Relaxed crystal structures

CaY3Al8 (R3m), relaxed in r2SCAN:
{"group": "R3m", "cell": {"a": 5.573, "c": 27.282}, "sites": [["Ca", "3a", 0, 0, 0], ["Y", "3a", 0, 0, 0.1243], ["Y", "3a", 0, 0, 0.4998], ["Y", "3a", 0, 0, 0.6256], ["Al", "3a", 0, 0, 0.3125], ["Al", "3a", 0, 0, 0.8123], ["Al", "9b", 0.1662, 0.8338, 0.3967], ["Al", "9b", 0.1674, 0.8326, 0.8949]]}

SrTh3Al8 (P6/mmm), relaxed in r2SCAN:
{"group": "P6/mmm", "cell": {"a": 8.854, "c": 4.286}, "sites": [["Sr", "1a", 0, 0, 0], ["Th", "3f", 0.5, 0, 0], ["Al", "2d", "1/3", "2/3", 0.5], ["Al", "6m", 0.1691, 0.3382, 0.5]]}

SrTh3Al8 (Pmmn), relaxed in r2SCAN:
{"group": "Pmmn", "origin": 2, "cell": {"a": 4.407, "b": 4.255, "c": 61.931}, "sites": [["Sr", "2a", 0.25, 0.25, 0.0458], ["Sr", "2b", 0.25, 0.75, 0.5222], ["Th", "2b", 0.25, 0.75, 0.8903], ["Th", "2a", 0.25, 0.25, 0.1708], ["Th", "2b", 0.25, 0.75, 0.768], ["Th", "2a", 0.25, 0.25, 0.2933], ["Th", "2b", 0.25, 0.75, 0.6455], ["Th", "2a", 0.25, 0.25, 0.4156], ["Al", "2b", 0.25, 0.75, 0.0005], ["Al", "2a", 0.25, 0.25, 0.9745], ["Al", "2a", 0.25, 0.25, 0.9318], ["Al", "2b", 0.25, 0.75, 0.0889], ["Al", "2b", 0.25, 0.75, 0.1297], ["Al", "2a", 0.25, 0.25, 0.8498], ["Al", "2a", 0.25, 0.25, 0.8089], ["Al", "2b", 0.25, 0.75, 0.2115], ["Al", "2b", 0.25, 0.75, 0.2524], ["Al", "2a", 0.25, 0.25, 0.7272], ["Al", "2a", 0.25, 0.25, 0.6863], ["Al", "2b", 0.25, 0.75, 0.3341], ["Al", "2b", 0.25, 0.75, 0.3751], ["Al", "2a", 0.25, 0.25, 0.6044], ["Al", "2a", 0.25, 0.25, 0.5635], ["Al", "2b", 0.25, 0.75, 0.4585]]}

LaTh3Al8 (Pmmn), relaxed in r2SCAN:
{"group": "Pmmn", "origin": 2, "cell": {"a": 4.398, "b": 4.242, "c": 61.247}, "sites": [["La", "2a", 0.25, 0.25, 0.0447], ["La", "2b", 0.25, 0.75, 0.5201], ["Th", "2b", 0.25, 0.75, 0.8916], ["Th", "2a", 0.25, 0.25, 0.1704], ["Th", "2b", 0.25, 0.75, 0.7676], ["Th", "2a", 0.25, 0.25, 0.2944], ["Th", "2b", 0.25, 0.75, 0.6436], ["Th", "2a", 0.25, 0.25, 0.4185], ["Al", "2b", 0.25, 0.75, 0.0005], ["Al", "2a", 0.25, 0.25, 0.9747], ["Al", "2a", 0.25, 0.25, 0.9328], ["Al", "2b", 0.25, 0.75, 0.0876], ["Al", "2b", 0.25, 0.75, 0.129], ["Al", "2a", 0.25, 0.25, 0.8503], ["Al", "2a", 0.25, 0.25, 0.8089], ["Al", "2b", 0.25, 0.75, 0.2117], ["Al", "2b", 0.25, 0.75, 0.2531], ["Al", "2a", 0.25, 0.25, 0.7263], ["Al", "2a", 0.25, 0.25, 0.6849], ["Al", "2b", 0.25, 0.75, 0.3358], ["Al", "2b", 0.25, 0.75, 0.3773], ["Al", "2a", 0.25, 0.25, 0.602], ["Al", "2a", 0.25, 0.25, 0.5606], ["Al", "2b", 0.25, 0.75, 0.4618]]}

PrTh3Al8 (Pmmn), relaxed in r2SCAN:
{"group": "Pmmn", "origin": 2, "cell": {"a": 4.393, "b": 4.225, "c": 61.068}, "sites": [["Pr", "2a", 0.25, 0.25, 0.0446], ["Pr", "2b", 0.25, 0.75, 0.5198], ["Th", "2b", 0.25, 0.75, 0.8919], ["Th", "2a", 0.25, 0.25, 0.1703], ["Th", "2b", 0.25, 0.75, 0.7674], ["Th", "2a", 0.25, 0.25, 0.2949], ["Th", "2b", 0.25, 0.75, 0.6428], ["Th", "2a", 0.25, 0.25, 0.4196], ["Al", "2b", 0.25, 0.75, 0.0006], ["Al", "2a", 0.25, 0.25, 0.9746], ["Al", "2a", 0.25, 0.25, 0.9331], ["Al", "2b", 0.25, 0.75, 0.0872], ["Al", "2b", 0.25, 0.75, 0.1287], ["Al", "2a", 0.25, 0.25, 0.8505], ["Al", "2a", 0.25, 0.25, 0.8089], ["Al", "2b", 0.25, 0.75, 0.2118], ["Al", "2b", 0.25, 0.75, 0.2534], ["Al", "2a", 0.25, 0.25, 0.7258], ["Al", "2a", 0.25, 0.25, 0.6843], ["Al", "2b", 0.25, 0.75, 0.3365], ["Al", "2b", 0.25, 0.75, 0.3781], ["Al", "2a", 0.25, 0.25, 0.6011], ["Al", "2a", 0.25, 0.25, 0.5595], ["Al", "2b", 0.25, 0.75, 0.4633]]}

PrH2 (Fm-3m), no spin, relaxed in r2SCAN:
{"group": "Fm-3m", "cell": {"a": 5.559}, "sites": [["Pr", "4a", 0, 0, 0], ["H", "8c", 0.25, 0.25, 0.25]]}

LaH2 (Fm-3m), no spin, relaxed in r2SCAN:
{"group": "Fm-3m", "cell": {"a": 5.666}, "sites": [["La", "4a", 0, 0, 0], ["H", "8c", 0.25, 0.25, 0.25]]}

TiNb3Al8 (I4/mmm), relaxed in r2SCAN:
{"group": "I4/mmm", "cell": {"a": 3.832, "c": 52.414}, "sites": [["Ti", "4c", 0, 0.5, 0], ["Nb", "4e", 0, 0, 0.0449], ["Nb", "4e", 0, 0, 0.3728], ["Nb", "4e", 0, 0, 0.2091], ["Al", "4e", 0, 0, 0.4598], ["Al", "4e", 0, 0, 0.1257], ["Al", "4e", 0, 0, 0.2913], ["Al", "8g", 0, 0.5, 0.0852], ["Al", "8g", 0, 0.5, 0.1678], ["Al", "4d", 0, 0.5, 0.25]]}

TiNb3Al8 (P4/mmm), relaxed in r2SCAN:
{"group": "P4/mmm", "cell": {"a": 3.848, "c": 38.895}, "sites": [["Ti", "2f", 0, 0.5, 0], ["Ti", "1d", 0.5, 0.5, 0.5], ["Nb", "1b", 0, 0, 0.5], ["Nb", "2g", 0, 0, 0.0603], ["Nb", "2h", 0.5, 0.5, 0.1711], ["Nb", "2g", 0, 0, 0.2813], ["Nb", "2h", 0.5, 0.5, 0.3914], ["Al", "2h", 0.5, 0.5, 0.0539], ["Al", "2g", 0, 0, 0.1685], ["Al", "2h", 0.5, 0.5, 0.2797], ["Al", "2g", 0, 0, 0.3907], ["Al", "4i", 0, 0.5, 0.1145], ["Al", "4i", 0, 0.5, 0.2253], ["Al", "4i", 0, 0.5, 0.3355], ["Al", "4i", 0, 0.5, 0.4457]]}

TiTa3Al8 (P4/mmm), relaxed in r2SCAN:
{"group": "P4/mmm", "cell": {"a": 3.85, "c": 38.587}, "sites": [["Ti", "2f", 0, 0.5, 0], ["Ti", "1d", 0.5, 0.5, 0.5], ["Ta", "1b", 0, 0, 0.5], ["Ta", "2g", 0, 0, 0.0601], ["Ta", "2h", 0.5, 0.5, 0.171], ["Ta", "2g", 0, 0, 0.2812], ["Ta", "2h", 0.5, 0.5, 0.3912], ["Al", "2h", 0.5, 0.5, 0.0536], ["Al", "2g", 0, 0, 0.1685], ["Al", "2h", 0.5, 0.5, 0.2798], ["Al", "2g", 0, 0, 0.391], ["Al", "4i", 0, 0.5, 0.1145], ["Al", "4i", 0, 0.5, 0.2253], ["Al", "4i", 0, 0.5, 0.3355], ["Al", "4i", 0, 0.5, 0.4457]]}

TiNb3Al8 (P4mm), relaxed in r2SCAN:
{"group": "P4mm", "cell": {"a": 3.867, "c": 64.131}, "sites": [["Ti", "2c", 0.5, 0, 0], ["Ti", "1a", 0, 0, 0.0358], ["Ti", "1a", 0, 0, 0.3658], ["Ti", "1a", 0, 0, 0.631], ["Nb", "1a", 0, 0, 0.0993], ["Nb", "1b", 0.5, 0.5, 0.1009], ["Nb", "1a", 0, 0, 0.1667], ["Nb", "1b", 0.5, 0.5, 0.2333], ["Nb", "1a", 0, 0, 0.3], ["Nb", "1b", 0.5, 0.5, 0.3658], ["Nb", "1a", 0, 0, 0.4316], ["Nb", "1b", 0.5, 0.5, 0.4983], ["Nb", "1a", 0, 0, 0.565], ["Nb", "1b", 0.5, 0.5, 0.6308], ["Nb", "1a", 0, 0, 0.6965], ["Nb", "1b", 0.5, 0.5, 0.7632], ["Nb", "1a", 0, 0, 0.8299], ["Nb", "1b", 0.5, 0.5, 0.8966], ["Nb", "1a", 0, 0, 0.9638], ["Al", "1b", 0.5, 0.5, 0.0328], ["Al", "1b", 0.5, 0.5, 0.1663], ["Al", "1a", 0, 0, 0.2331], ["Al", "1b", 0.5, 0.5, 0.2999], ["Al", "1b", 0.5, 0.5, 0.4315], ["Al", "1a", 0, 0, 0.4984], ["Al", "1b", 0.5, 0.5, 0.5652], ["Al", "1b", 0.5, 0.5, 0.697], ["Al", "1a", 0, 0, 0.764], ["Al", "1b", 0.5, 0.5, 0.8309], ["Al", "1a", 0, 0, 0.8982], ["Al", "1b", 0.5, 0.5, 0.9676], ["Al", "2c", 0.5, 0, 0.0668], ["Al", "2c", 0.5, 0, 0.1335], ["Al", "2c", 0.5, 0, 0.2], ["Al", "2c", 0.5, 0, 0.2664], ["Al", "2c", 0.5, 0, 0.333], ["Al", "2c", 0.5, 0, 0.3986], ["Al", "2c", 0.5, 0, 0.4651], ["Al", "2c", 0.5, 0, 0.5316], ["Al", "2c", 0.5, 0, 0.5981], ["Al", "2c", 0.5, 0, 0.6637], ["Al", "2c", 0.5, 0, 0.7304], ["Al", "2c", 0.5, 0, 0.797], ["Al", "2c", 0.5, 0, 0.8638], ["Al", "2c", 0.5, 0, 0.9309]]}

TiNb3Al8 (I4/mmm), relaxed in r2SCAN:
{"group": "I4/mmm", "cell": {"a": 3.882, "c": 25.396}, "sites": [["Nb", "2a", 0, 0, 0], ["Ti", "2b", 0, 0, 0.5], ["Nb", "4e", 0, 0, 0.3341], ["Al", "4e", 0, 0, 0.1654], ["Al", "8g", 0, 0.5, 0.0824], ["Al", "4d", 0, 0.5, 0.25]]}

TiNb3Al8 (P4/mmm), relaxed in r2SCAN:
{"group": "P4/mmm", "cell": {"a": 3.892, "c": 25.341}, "sites": [["Ti", "1a", 0, 0, 0], ["Ti", "1c", 0.5, 0.5, 0], ["Nb", "1b", 0, 0, 0.5], ["Nb", "1d", 0.5, 0.5, 0.5], ["Nb", "2h", 0.5, 0.5, 0.1657], ["Nb", "2g", 0, 0, 0.3339], ["Al", "2g", 0, 0, 0.1629], ["Al", "2h", 0.5, 0.5, 0.3327], ["Al", "4i", 0, 0.5, 0.081], ["Al", "4i", 0, 0.5, 0.2487], ["Al", "4i", 0, 0.5, 0.4166]]}
